Relaxed point defects in SnSc2Se4 (Pnma)

Each is one defect in a periodic cell, named by the atoms that it adds and removes. Nearby atoms may have rearranged, and its site needn't be the most stable one. Unless it was free, the lattice is the bulk crystal's, which may come from another functional.

One Se vacancy (Sc24Se47Sn12, charge +2), relaxed in r2SCAN+rVV10:
83
Lattice="0 -11.6624 0 -12.3189 0 0 0 0 -14.155" pbc="T T T"
Se -4.614 -10.693 -13.777
Se -4.639 -6.724 -13.563
Se -4.638 -2.992 -13.567
Se -1.13 -10.689 -13.077
Se -1.121 -6.804 -13.13
Se -1.118 -2.912 -13.13
Sc -7.149 -10.687 -12.939
Sc -7.25 -6.792 -12.896
Sc -7.25 -2.921 -12.896
Sc -11.608 -8.753 -12.558
Sc -11.613 -4.861 -12.579
Sc -11.608 -0.966 -12.556
Se -9.78 -10.691 -11.953
Se -9.815 -6.807 -11.928
Se -9.815 -2.914 -11.926
Sn -2.885 -8.747 -11.504
Sn -2.874 -4.855 -11.543
Sn -2.892 -0.962 -11.504
Se -6.628 -8.734 -11.114
Se -6.671 -4.857 -11.092
Se -6.627 -0.979 -11.114
Se -0.46 -8.729 -10.127
Se -0.446 -4.86 -10.121
Se -0.463 -0.992 -10.128
Sn -9.085 -8.73 -9.732
Sn -9.086 -0.985 -9.731
Sn -9.075 -4.858 -9.638
Se -3.625 -10.694 -9.291
Se -3.628 -6.806 -9.291
Se -3.628 -2.92 -9.293
Sc -5.438 -8.724 -8.66
Sc -5.45 -4.865 -8.674
Sc -5.436 -1.004 -8.66
Sc -0.984 -10.693 -8.369
Sc -1.009 -6.769 -8.324
Sc -1.01 -2.947 -8.323
Se -7.3 -10.69 -8.25
Se -7.276 -6.805 -8.102
Se -7.275 -2.917 -8.103
Se -10.768 -10.692 -7.575
Se -10.781 -6.803 -7.573
Se -10.783 -2.915 -7.576
Se -1.517 -8.754 -6.579
Se -1.535 -4.857 -6.564
Se -1.522 -0.96 -6.576
Se -5.111 -8.844 -5.965
Se -5.066 -4.864 -6.021
Se -5.112 -0.884 -5.969
Sc -11.241 -8.739 -5.827
Sc -11.293 -4.858 -5.817
Sc -11.247 -0.979 -5.829
Sc -7.026 -10.695 -5.72
Sc -6.891 -6.822 -5.462
Sc -6.893 -2.898 -5.461
Sn -2.606 -10.666 -4.841
Se -8.668 -8.775 -4.766
Se -8.688 -4.859 -4.806
Se -8.67 -0.946 -4.766
Sn -3.279 -6.772 -4.49
Sn -3.279 -2.907 -4.484
Se -11.954 -10.689 -4.035
Se -11.851 -6.812 -4.025
Se -11.852 -2.903 -4.024
Se -5.684 -6.848 -3.033
Se -5.686 -2.877 -3.032
Sn -9.438 -6.777 -2.569
Sn -9.438 -2.955 -2.569
Sn -9.501 -10.699 -2.47
Se -2.56 -8.766 -2.283
Se -2.558 -4.856 -2.278
Se -2.566 -0.948 -2.288
Sc -0.76 -6.815 -1.632
Sc -0.761 -2.899 -1.629
Sc -0.778 -10.688 -1.548
Sc -5.171 -4.862 -1.261
Sc -5.034 -8.57 -1.098
Se -11.246 -4.862 -1.062
Sc -5.04 -1.149 -1.105
Se -11.232 -8.758 -1.039
Se -11.234 -0.965 -1.039
Se -7.619 -8.757 -0.574
Se -7.623 -0.959 -0.577
Se -7.719 -4.858 -0.522

One Sc vacancy (Sc23Se48Sn12, charge -3), loosely relaxed in r2SCAN+rVV10:
83
Lattice="0 -11.6624 0 -12.3189 0 0 0 0 -14.155" pbc="T T T"
Se -4.621 -10.691 -13.606
Se -4.637 -6.81 -13.628
Se -4.637 -2.91 -13.63
Se -1.083 -10.691 -13.144
Se -1.14 -6.813 -13.063
Se -1.139 -2.903 -13.065
Sc -7.189 -10.686 -12.914
Sc -7.192 -6.791 -12.919
Sc -7.193 -2.924 -12.921
Sc -11.573 -8.745 -12.568
Sc -11.598 -4.864 -12.559
Sc -11.568 -0.982 -12.568
Se -9.784 -10.692 -11.897
Se -9.805 -6.787 -11.912
Se -9.804 -2.938 -11.91
Sn -2.867 -8.74 -11.573
Sn -2.898 -4.85 -11.579
Sn -2.862 -0.965 -11.581
Se -6.603 -8.737 -11.102
Se -6.659 -4.857 -11.084
Se -6.602 -0.975 -11.105
Se -0.46 -8.764 -10.132
Se -0.47 -4.86 -10.126
Se -0.459 -0.957 -10.133
Sn -9.114 -4.86 -9.682
Sn -8.915 -8.85 -9.547
Sn -8.915 -0.869 -9.549
Se -3.616 -10.693 -9.289
Se -3.636 -6.812 -9.339
Se -3.634 -2.911 -9.335
Sc -5.438 -8.789 -8.652
Sc -5.438 -4.863 -8.691
Sc -5.439 -0.938 -8.659
Sc -0.998 -10.692 -8.299
Sc -1.009 -6.82 -8.325
Sc -1.009 -2.9 -8.324
Se -7.26 -6.807 -8.103
Se -7.262 -2.91 -8.106
Se -7.267 -10.688 -8.016
Se -10.779 -10.69 -7.553
Se -10.789 -6.801 -7.571
Se -10.787 -2.918 -7.573
Se -1.52 -8.745 -6.576
Se -1.539 -4.859 -6.612
Se -1.519 -0.972 -6.578
Se -5.013 -1.072 -6.05
Se -5.012 -8.644 -6.045
Se -5.065 -4.856 -6.049
Sc -11.296 -8.745 -5.786
Sc -11.309 -4.858 -5.835
Sc -11.295 -0.971 -5.787
Sc -6.873 -6.815 -5.442
Sc -6.875 -2.892 -5.445
Se -8.691 -4.856 -4.869
Se -8.729 -8.647 -4.847
Se -8.728 -1.061 -4.839
Sn -3.68 -10.686 -4.662
Sn -3.277 -6.87 -4.573
Sn -3.283 -2.834 -4.568
Se -11.71 -10.689 -4.001
Se -11.936 -6.777 -4.022
Se -11.935 -2.938 -4.022
Sn -8.838 -10.679 -2.984
Se -5.818 -10.692 -3.016
Se -5.666 -6.812 -3.043
Se -5.67 -2.912 -3.042
Sn -9.497 -6.875 -2.701
Sn -9.496 -2.827 -2.698
Se -2.532 -8.765 -2.258
Se -2.543 -4.861 -2.171
Se -2.534 -0.956 -2.25
Sc -0.668 -10.69 -1.675
Sc -0.789 -6.809 -1.559
Sc -0.788 -2.915 -1.566
Sc -5.121 -8.785 -1.246
Sc -5.126 -4.863 -1.234
Sc -5.126 -0.937 -1.247
Se -11.236 -8.714 -1.034
Se -11.292 -4.863 -1.013
Se -11.238 -1.009 -1.036
Se -7.687 -8.737 -0.49
Se -7.682 -4.858 -0.503
Se -7.692 -0.977 -0.487

One Sn vacancy (Sc24Se48Sn11, charge -2), relaxed in r2SCAN+rVV10:
83
Lattice="0 -11.6624 0 -12.3189 0 0 0 0 -14.155" pbc="T T T"
Se -4.651 -10.692 -13.653
Se -4.651 -6.815 -13.651
Se -4.649 -2.909 -13.652
Se -1.115 -10.689 -13.173
Se -1.132 -6.79 -13.083
Se -1.134 -2.925 -13.081
Sc -7.191 -10.689 -12.898
Sc -7.19 -6.783 -12.909
Sc -7.19 -2.93 -12.91
Sc -11.612 -8.752 -12.577
Sc -11.612 -0.97 -12.576
Sc -11.604 -4.863 -12.527
Se -9.809 -10.691 -11.914
Se -9.809 -6.808 -11.901
Se -9.81 -2.913 -11.903
Sn -2.891 -8.75 -11.586
Sn -2.919 -4.852 -11.563
Sn -2.891 -0.954 -11.585
Se -6.655 -8.74 -11.098
Se -6.666 -4.855 -11.092
Se -6.654 -0.974 -11.097
Se -0.489 -8.761 -10.14
Se -0.493 -4.861 -10.118
Se -0.488 -0.961 -10.139
Sn -9.08 -8.741 -9.66
Sn -9.08 -0.978 -9.661
Sn -9.086 -4.857 -9.614
Se -3.657 -10.692 -9.335
Se -3.641 -6.805 -9.33
Se -3.642 -2.917 -9.332
Sc -5.445 -8.74 -8.669
Sc -5.447 -4.864 -8.669
Sc -5.444 -0.983 -8.667
Sc -1.059 -10.692 -8.299
Sc -1.025 -6.82 -8.294
Sc -1.027 -2.902 -8.294
Se -7.271 -10.688 -8.119
Se -7.3 -6.796 -8.139
Se -7.302 -2.917 -8.14
Se -10.807 -10.691 -7.603
Se -10.786 -6.811 -7.582
Se -10.784 -2.91 -7.579
Se -1.539 -8.758 -6.556
Se -1.532 -4.859 -6.576
Se -1.535 -0.963 -6.56
Se -5.03 -8.719 -6.064
Se -5.057 -4.856 -6.068
Se -5.03 -0.994 -6.061
Sc -11.31 -8.777 -5.812
Sc -11.297 -4.86 -5.836
Sc -11.309 -0.942 -5.811
Sc -6.721 -10.683 -5.495
Sc -6.849 -6.786 -5.495
Sc -6.848 -2.922 -5.496
Se -8.65 -8.751 -4.87
Se -8.651 -0.962 -4.869
Se -8.685 -4.858 -4.839
Sn -3.206 -7.053 -4.446
Sn -3.209 -2.673 -4.445
Se -11.698 -10.69 -4.015
Se -11.868 -6.801 -4.022
Se -11.871 -2.918 -4.023
Se -5.675 -6.815 -3.062
Se -5.676 -2.912 -3.061
Se -5.885 -10.694 -3.009
Sn -8.813 -10.688 -2.645
Sn -9.485 -6.844 -2.589
Sn -9.489 -2.872 -2.592
Se -2.533 -8.755 -2.23
Se -2.52 -4.861 -2.233
Se -2.534 -0.965 -2.227
Sc -0.688 -10.693 -1.739
Sc -0.768 -6.819 -1.578
Sc -0.773 -2.902 -1.574
Sc -5.144 -8.765 -1.278
Sc -5.117 -4.864 -1.262
Sc -5.146 -0.961 -1.277
Se -11.234 -8.726 -1.037
Se -11.225 -4.86 -1.019
Se -11.233 -0.998 -1.036
Se -7.714 -8.736 -0.482
Se -7.685 -4.858 -0.516
Se -7.715 -0.981 -0.48

One interstitial Se atom (Sc24Se49Sn12, charge -2), loosely relaxed in r2SCAN+rVV10:
85
Lattice="0 -11.6624 0 -12.3189 0 0 0 0 -14.155" pbc="T T T"
Se -4.715 -10.585 -13.561
Se -4.624 -6.805 -13.649
Se -4.717 -3.026 -13.563
Se -1.063 -6.8 -13.08
Se -0.936 -10.507 -12.988
Se -0.946 -3.094 -12.992
Sc -7.234 -10.708 -12.931
Sc -7.157 -6.804 -12.887
Sc -7.238 -2.893 -12.93
Sc -11.475 -8.677 -12.506
Sc -11.48 -4.927 -12.506
Sc -11.568 -0.974 -12.477
Se -9.777 -10.703 -11.869
Se -9.782 -2.904 -11.865
Se -9.709 -6.801 -11.813
Sn -2.895 -0.984 -11.827
Sn -2.824 -8.774 -11.556
Sn -2.835 -4.823 -11.556
Se -6.657 -8.76 -11.083
Se -6.655 -4.843 -11.084
Se -6.659 -0.968 -11.097
Se -0.416 -8.711 -10.088
Se -0.424 -4.89 -10.091
Se -0.466 -0.973 -10.13
Sn -9.019 -8.763 -9.552
Sn -9.015 -4.844 -9.558
Sn -9.035 -0.971 -9.59
Se -3.628 -10.641 -9.268
Se -3.632 -6.806 -9.291
Se -3.629 -2.972 -9.255
Sc -5.381 -0.975 -8.761
Sc -5.427 -8.74 -8.716
Sc -5.43 -4.872 -8.717
Sc -1.002 -10.684 -8.35
Sc -1.011 -6.799 -8.295
Sc -1.003 -2.921 -8.347
Se -7.255 -10.705 -8.102
Se -7.313 -6.802 -8.119
Se -7.256 -2.901 -8.102
Se -10.784 -10.691 -7.538
Se -10.785 -6.804 -7.524
Se -10.787 -2.911 -7.541
Se -1.528 -8.739 -6.576
Se -1.527 -4.86 -6.571
Se -1.522 -0.967 -6.625
Se -5.163 -8.692 -6.074
Se -5.159 -4.924 -6.069
Se -5.098 -0.973 -6.085
Sc -11.315 -8.755 -5.784
Sc -11.315 -4.846 -5.79
Sc -11.316 -0.969 -5.783
Sc -6.939 -10.675 -5.413
Sc -6.996 -6.804 -5.443
Sc -6.942 -2.927 -5.417
Sn -3.307 -10.623 -4.78
Se -8.727 -8.753 -4.774
Se -8.727 -4.844 -4.798
Sn -3.336 -2.97 -4.788
Se -8.704 -0.97 -4.805
Sn -3.338 -6.797 -4.458
Se -11.865 -10.683 -3.979
Se -11.901 -6.798 -3.99
Se -11.856 -2.919 -3.981
Se -5.659 -10.685 -3.077
Se -5.736 -6.809 -3.051
Se -5.668 -2.929 -3.076
Se -2.469 -0.975 -3.136
Sn -9.515 -10.69 -2.492
Sn -9.505 -2.917 -2.507
Sn -9.555 -6.803 -2.429
Se -2.558 -8.754 -2.237
Se -2.561 -4.847 -2.244
Sc -0.923 -10.826 -1.557
Sc -0.791 -6.799 -1.581
Sc -0.924 -2.779 -1.564
Sc -4.893 -0.974 -1.322
Sc -5.154 -8.749 -1.247
Sc -5.156 -4.867 -1.249
Se -11.261 -8.759 -1.031
Se -11.266 -4.84 -1.027
Se -11.229 -0.974 -0.995
Se -7.587 -0.972 -0.561
Se -7.715 -8.729 -0.498
Se -7.716 -4.878 -0.49
Se -2.485 -0.968 -0.354

One interstitial Sc atom (Sc25Se48Sn12, charge +3), relaxed in r2SCAN+rVV10:
85
Lattice="0 -11.6624 0 -12.3189 0 0 0 0 -14.155" pbc="T T T"
Sc -2.822 -0.972 -13.768
Se -4.688 -10.768 -13.733
Se -4.69 -2.836 -13.736
Se -4.621 -6.804 -13.649
Se -1.102 -10.702 -13.17
Se -1.104 -2.899 -13.165
Se -1.159 -6.803 -13.1
Sc -7.261 -10.686 -12.885
Sc -7.182 -6.8 -12.926
Sc -7.264 -2.914 -12.885
Sc -11.558 -0.972 -12.598
Sc -11.591 -8.706 -12.54
Sc -11.591 -4.902 -12.537
Se -9.834 -10.677 -11.895
Se -9.803 -6.802 -11.92
Se -9.836 -2.928 -11.891
Sn -2.922 -8.688 -11.571
Sn -2.923 -4.909 -11.56
Se -6.657 -8.753 -11.122
Se -6.655 -4.843 -11.121
Se -6.624 -0.967 -11.101
Sn -2.96 -0.97 -10.877
Se -0.511 -8.767 -10.146
Se -0.512 -4.841 -10.144
Se -0.424 -0.973 -10.083
Sn -9.064 -0.969 -9.653
Sn -9.126 -8.746 -9.644
Sn -9.12 -4.858 -9.641
Se -3.64 -6.803 -9.383
Se -3.633 -2.898 -9.151
Se -3.633 -10.712 -9.148
Sc -5.506 -8.723 -8.723
Sc -5.51 -4.887 -8.723
Sc -5.554 -0.971 -8.615
Sc -0.972 -10.681 -8.266
Sc -1.024 -6.804 -8.335
Sc -0.969 -2.927 -8.265
Se -7.311 -10.666 -8.126
Se -7.285 -6.804 -8.106
Se -7.311 -2.935 -8.128
Se -10.751 -10.673 -7.586
Se -10.786 -6.804 -7.634
Se -10.75 -2.934 -7.587
Se -1.516 -8.73 -6.551
Se -1.517 -4.874 -6.551
Se -1.494 -0.972 -6.538
Se -5.036 -8.746 -6.09
Se -5.035 -4.859 -6.09
Se -5.074 -0.972 -6.034
Sc -11.257 -8.717 -5.837
Sc -11.257 -4.889 -5.839
Sc -11.234 -0.971 -5.839
Sc -6.903 -10.675 -5.495
Sc -6.872 -6.8 -5.46
Sc -6.901 -2.926 -5.497
Se -8.673 -8.728 -4.833
Se -8.673 -4.873 -4.839
Se -8.664 -0.971 -4.809
Sn -3.264 -10.599 -4.67
Sn -3.266 -2.999 -4.664
Sn -3.189 -6.799 -4.495
Se -11.807 -10.679 -4.064
Se -11.81 -2.927 -4.065
Se -11.824 -6.801 -4.017
Se -5.687 -10.618 -3.12
Se -5.654 -6.805 -3.082
Se -5.691 -2.992 -3.119
Sn -9.379 -10.681 -2.598
Sn -9.391 -6.806 -2.595
Sn -9.384 -2.932 -2.597
Se -2.511 -8.752 -2.285
Se -2.513 -4.853 -2.285
Se -2.516 -0.972 -2.198
Sc -0.633 -10.623 -1.708
Sc -0.634 -2.981 -1.706
Sc -0.732 -6.802 -1.621
Sc -5.454 -0.974 -1.468
Sc -5.121 -8.715 -1.289
Sc -5.121 -4.894 -1.289
Se -11.209 -0.974 -1.08
Se -11.197 -8.722 -1.019
Se -11.2 -4.888 -1.015
Se -7.665 -8.76 -0.513
Se -7.664 -4.843 -0.513
Se -7.829 -0.969 -0.481

One interstitial Sn atom (Sc24Se48Sn13, charge +4), loosely relaxed in r2SCAN+rVV10:
85
Lattice="0 -11.6624 0 -12.3189 0 0 0 0 -14.155" pbc="T T T"
Se -4.735 -10.697 -13.73
Se -4.602 -6.804 -13.672
Se -4.732 -2.91 -13.731
Sn -2.939 -0.971 -13.583
Se -1.077 -10.68 -13.195
Se -1.071 -2.922 -13.185
Se -1.143 -6.804 -13.107
Sc -7.3 -10.691 -12.863
Sc -7.154 -6.8 -12.937
Sc -7.297 -2.904 -12.864
Sc -11.526 -0.973 -12.638
Sc -11.546 -8.689 -12.52
Sc -11.55 -4.919 -12.522
Se -9.843 -10.686 -11.859
Se -9.774 -6.804 -11.915
Se -9.841 -2.922 -11.861
Sn -2.885 -8.658 -11.63
Sn -2.884 -4.936 -11.602
Se -6.662 -8.752 -11.124
Se -6.654 -4.845 -11.126
Se -6.599 -0.969 -11.105
Sn -2.974 -0.963 -10.738
Se -0.508 -8.77 -10.15
Se -0.499 -4.843 -10.146
Se -0.44 -0.971 -10.129
Sn -9.136 -8.741 -9.605
Sn -9.123 -4.864 -9.621
Sn -9.055 -0.97 -9.6
Se -3.639 -6.805 -9.399
Se -3.642 -10.703 -9.111
Se -3.636 -2.905 -9.127
Sc -5.521 -8.698 -8.746
Sc -5.517 -4.913 -8.744
Sc -5.585 -0.976 -8.599
Sc -0.952 -10.674 -8.262
Sc -1.03 -6.805 -8.347
Sc -0.95 -2.932 -8.264
Se -7.314 -10.657 -8.131
Se -7.29 -6.801 -8.098
Se -7.313 -2.949 -8.132
Se -10.743 -10.682 -7.6
Se -10.792 -6.804 -7.634
Se -10.741 -2.924 -7.603
Se -1.513 -8.738 -6.55
Se -1.515 -4.865 -6.554
Se -1.488 -0.972 -6.553
Se -5.026 -8.768 -6.104
Se -5.025 -4.838 -6.101
Se -5.075 -0.973 -6.039
Sc -11.244 -8.721 -5.832
Sc -11.243 -4.879 -5.834
Sc -11.239 -0.973 -5.833
Sc -6.916 -10.678 -5.498
Sc -6.873 -6.799 -5.462
Sc -6.915 -2.922 -5.498
Se -8.666 -8.727 -4.838
Se -8.668 -4.876 -4.841
Se -8.674 -0.971 -4.807
Sn -3.29 -10.59 -4.695
Sn -3.292 -3.002 -4.689
Sn -3.149 -6.796 -4.535
Se -11.803 -10.681 -4.065
Se -11.81 -2.925 -4.064
Se -11.813 -6.799 -4.026
Se -5.697 -10.631 -3.124
Se -5.641 -6.807 -3.12
Se -5.701 -2.981 -3.123
Sn -9.365 -10.674 -2.605
Sn -9.4 -6.811 -2.55
Sn -9.373 -2.938 -2.607
Se -2.506 -8.75 -2.316
Se -2.508 -4.854 -2.311
Se -2.542 -0.971 -2.055
Sc -0.636 -10.618 -1.714
Sc -0.635 -2.986 -1.703
Sc -0.732 -6.802 -1.64
Sc -5.446 -0.975 -1.459
Sc -5.106 -8.692 -1.342
Sc -5.108 -4.918 -1.343
Se -11.214 -0.973 -1.101
Se -11.192 -8.713 -1.01
Se -11.198 -4.899 -1.012
Se -7.64 -8.767 -0.521
Se -7.642 -4.838 -0.519
Se -7.831 -0.968 -0.482

One interstitial Sn atom (Sc24Se48Sn13, charge +2), loosely relaxed in r2SCAN+rVV10:
85
Lattice="0 -11.6624 0 -12.3189 0 0 0 0 -14.155" pbc="T T T"
Se -4.771 -10.664 -13.738
Se -4.616 -6.804 -13.668
Se -4.768 -2.943 -13.727
Sn -2.863 -0.969 -13.724
Se -0.991 -10.582 -13.154
Se -0.992 -3.018 -13.16
Se -1.133 -6.801 -13.105
Sc -7.284 -10.667 -12.89
Sc -7.162 -6.801 -12.919
Sc -7.281 -2.93 -12.889
Sc -11.58 -0.972 -12.584
Sc -11.526 -8.688 -12.544
Sc -11.525 -4.92 -12.541
Se -9.824 -10.696 -11.87
Se -9.752 -6.805 -11.882
Se -9.824 -2.914 -11.868
Sn -2.837 -8.708 -11.622
Sn -2.855 -4.884 -11.603
Se -6.66 -8.757 -11.112
Se -6.657 -4.847 -11.113
Se -6.62 -0.966 -11.105
Sn -3.04 -0.969 -10.845
Se -0.477 -8.754 -10.135
Se -0.482 -4.848 -10.137
Se -0.469 -0.971 -10.094
Sn -9.106 -8.757 -9.622
Sn -9.105 -4.868 -9.623
Sn -9.051 -0.978 -9.641
Se -3.636 -6.804 -9.391
Se -3.634 -10.69 -9.085
Se -3.635 -2.921 -9.088
Sc -5.482 -8.717 -8.726
Sc -5.481 -4.897 -8.727
Sc -5.557 -0.976 -8.607
Sc -0.974 -10.67 -8.268
Sc -1.031 -6.801 -8.333
Sc -0.969 -2.933 -8.267
Se -7.306 -10.668 -8.129
Se -7.29 -6.802 -8.124
Se -7.305 -2.937 -8.13
Se -10.756 -10.677 -7.58
Se -10.786 -6.802 -7.627
Se -10.753 -2.926 -7.583
Se -1.515 -8.723 -6.548
Se -1.512 -4.874 -6.544
Se -1.491 -0.971 -6.535
Se -5.048 -8.737 -6.091
Se -5.049 -4.867 -6.092
Se -5.073 -0.972 -6.029
Sc -11.26 -8.717 -5.837
Sc -11.257 -4.884 -5.836
Sc -11.24 -0.971 -5.832
Sc -6.901 -10.664 -5.5
Sc -6.884 -6.8 -5.481
Sc -6.899 -2.934 -5.501
Se -8.678 -8.736 -4.845
Se -8.675 -4.864 -4.844
Se -8.666 -0.97 -4.823
Sn -3.254 -10.653 -4.636
Sn -3.255 -2.965 -4.638
Sn -3.209 -6.809 -4.524
Se -11.807 -10.675 -4.058
Se -11.803 -2.928 -4.055
Se -11.833 -6.8 -4.027
Se -5.707 -10.64 -3.121
Se -5.675 -6.804 -3.104
Se -5.708 -2.97 -3.117
Sn -9.376 -10.668 -2.618
Sn -9.37 -2.939 -2.615
Sn -9.412 -6.8 -2.529
Se -2.516 -0.971 -2.367
Se -2.523 -8.754 -2.278
Se -2.522 -4.849 -2.278
Sc -0.643 -10.626 -1.691
Sc -0.639 -2.979 -1.687
Sc -0.737 -6.803 -1.644
Sc -5.445 -0.972 -1.426
Sc -5.154 -8.705 -1.31
Sc -5.148 -4.903 -1.309
Se -11.237 -0.971 -1.064
Se -11.182 -8.701 -1.048
Se -11.18 -4.909 -1.044
Se -7.701 -8.729 -0.524
Se -7.7 -4.871 -0.516
Se -7.839 -0.97 -0.485

Sn in place of one Se atom (Sc24Se47Sn13, charge -2), loosely relaxed in r2SCAN+rVV10:
84
Lattice="0 -11.6624 0 -12.3189 0 0 0 0 -14.155" pbc="T T T"
Se -4.522 -10.695 -13.723
Se -4.626 -6.793 -13.662
Se -4.622 -2.932 -13.656
Se -1.163 -10.693 -13.13
Se -1.173 -6.769 -13.128
Se -1.165 -2.948 -13.137
Sc -7.027 -10.684 -12.851
Sc -7.179 -6.793 -12.924
Sc -7.179 -2.918 -12.927
Sc -11.622 -4.862 -12.559
Sc -11.704 -8.724 -12.539
Sc -11.706 -1.003 -12.53
Sn -9.726 -10.693 -12.044
Se -9.821 -6.764 -11.986
Se -9.817 -2.959 -11.973
Sn -2.918 -4.858 -11.559
Sn -3 -8.749 -11.484
Sn -3.017 -0.965 -11.472
Se -6.522 -8.693 -11.111
Se -6.636 -4.855 -11.097
Se -6.521 -1.021 -11.109
Se -0.543 -8.739 -10.109
Se -0.496 -4.861 -10.127
Se -0.55 -0.985 -10.106
Sn -9.146 -8.867 -9.931
Sn -9.148 -0.84 -9.92
Sn -9.078 -4.864 -9.734
Se -3.669 -10.696 -9.272
Se -3.63 -6.808 -9.276
Se -3.635 -2.914 -9.264
Sc -5.521 -8.727 -8.651
Sc -5.527 -1.005 -8.65
Sc -5.448 -4.866 -8.627
Sc -1.04 -10.693 -8.301
Sc -1.016 -6.801 -8.295
Sc -1.019 -2.923 -8.293
Se -7.291 -10.689 -8.114
Se -7.242 -6.757 -8.056
Se -7.247 -2.974 -8.057
Se -10.799 -10.693 -7.6
Se -10.784 -6.8 -7.574
Se -10.788 -2.918 -7.577
Se -1.514 -8.748 -6.541
Se -1.522 -4.861 -6.536
Se -1.513 -0.971 -6.538
Se -5.034 -8.754 -6.026
Se -4.992 -4.865 -5.993
Se -5.036 -0.973 -6.023
Sc -11.262 -8.75 -5.844
Sc -11.273 -4.858 -5.844
Sc -11.262 -0.969 -5.841
Sc -6.876 -10.688 -5.496
Sc -6.862 -6.795 -5.464
Sc -6.861 -2.924 -5.462
Se -8.665 -8.749 -4.809
Se -8.671 -4.86 -4.807
Se -8.663 -0.971 -4.806
Sn -3.254 -10.691 -4.482
Sn -3.236 -6.789 -4.507
Sn -3.236 -2.931 -4.512
Se -11.803 -10.689 -4.012
Se -11.823 -6.805 -4.022
Se -11.817 -2.914 -4.021
Se -5.677 -10.699 -3.063
Se -5.65 -6.806 -3.057
Se -5.651 -2.92 -3.06
Sn -9.417 -6.822 -2.574
Sn -9.41 -2.912 -2.568
Sn -9.398 -10.706 -2.523
Se -2.501 -8.744 -2.259
Se -2.511 -4.861 -2.263
Se -2.498 -0.977 -2.267
Sc -0.713 -10.693 -1.596
Sc -0.715 -6.806 -1.611
Sc -0.712 -2.914 -1.61
Sc -5.121 -8.75 -1.255
Sc -5.12 -4.862 -1.253
Sc -5.117 -0.98 -1.252
Se -11.217 -8.74 -1.031
Se -11.204 -4.865 -1.047
Se -11.211 -0.988 -1.027
Se -7.639 -8.745 -0.505
Se -7.675 -4.86 -0.532
Se -7.639 -0.972 -0.511

Sn in place of one Sc atom (Sc23Se48Sn13, charge +1), loosely relaxed in r2SCAN+rVV10:
84
Lattice="0 -11.6624 0 -12.3189 0 0 0 0 -14.155" pbc="T T T"
Se -4.598 -10.69 -13.616
Se -4.628 -6.799 -13.641
Se -4.63 -2.917 -13.638
Se -1.108 -10.689 -13.117
Se -1.106 -6.802 -13.121
Se -1.107 -2.914 -13.121
Sn -7.143 -10.691 -12.89
Sc -7.192 -6.761 -12.921
Sc -7.192 -2.955 -12.919
Sc -11.593 -8.734 -12.55
Sc -11.594 -0.986 -12.551
Sc -11.592 -4.862 -12.537
Se -9.78 -10.693 -11.885
Se -9.795 -6.803 -11.902
Se -9.797 -2.919 -11.898
Sn -2.874 -8.729 -11.566
Sn -2.907 -4.858 -11.576
Sn -2.874 -0.985 -11.569
Se -6.673 -8.735 -11.096
Se -6.643 -4.86 -11.103
Se -6.681 -0.985 -11.092
Se -0.457 -8.75 -10.13
Se -0.485 -4.861 -10.133
Se -0.458 -0.974 -10.129
Sn -9.109 -8.735 -9.593
Sn -9.083 -4.86 -9.647
Sn -9.121 -0.989 -9.596
Se -3.64 -10.695 -9.346
Se -3.639 -6.813 -9.327
Se -3.64 -2.91 -9.326
Sc -5.431 -8.772 -8.677
Sc -5.432 -4.863 -8.693
Sc -5.435 -0.958 -8.677
Sc -1.035 -10.693 -8.322
Sc -1.031 -6.802 -8.324
Sc -1.03 -2.92 -8.322
Se -7.276 -10.689 -8.112
Se -7.258 -6.813 -8.121
Se -7.266 -2.909 -8.12
Se -10.792 -10.691 -7.595
Se -10.786 -6.801 -7.592
Se -10.786 -2.92 -7.589
Se -1.538 -8.745 -6.574
Se -1.536 -4.861 -6.562
Se -1.537 -0.974 -6.573
Se -5.048 -8.75 -6.042
Se -5.056 -4.859 -6.049
Se -5.052 -0.974 -6.043
Sc -11.299 -8.748 -5.841
Sc -11.297 -4.862 -5.84
Sc -11.298 -0.968 -5.839
Sc -6.879 -10.687 -5.458
Sc -6.884 -6.802 -5.466
Sc -6.885 -2.908 -5.466
Se -8.688 -8.746 -4.839
Se -8.689 -4.859 -4.816
Se -8.689 -0.966 -4.836
Sn -3.25 -10.687 -4.509
Sn -3.253 -6.805 -4.523
Sn -3.255 -2.913 -4.517
Se -11.848 -10.689 -4.028
Se -11.837 -6.807 -4.027
Se -11.844 -2.913 -4.028
Se -5.679 -6.808 -3.051
Se -5.678 -2.914 -3.051
Se -5.67 -10.693 -3.046
Sn -9.438 -10.695 -2.605
Sn -9.436 -6.814 -2.599
Sn -9.453 -2.92 -2.598
Se -2.519 -8.748 -2.25
Se -2.514 -4.86 -2.267
Se -2.52 -0.971 -2.252
Sc -0.719 -10.69 -1.608
Sc -0.718 -6.801 -1.613
Sc -0.722 -2.919 -1.61
Sc -5.1 -8.724 -1.264
Sc -5.099 -0.996 -1.263
Sc -5.099 -4.86 -1.247
Se -11.208 -8.753 -1.037
Se -11.2 -4.862 -1.037
Se -11.207 -0.973 -1.038
Se -7.686 -8.765 -0.488
Se -7.679 -4.859 -0.53
Se -7.685 -0.952 -0.489
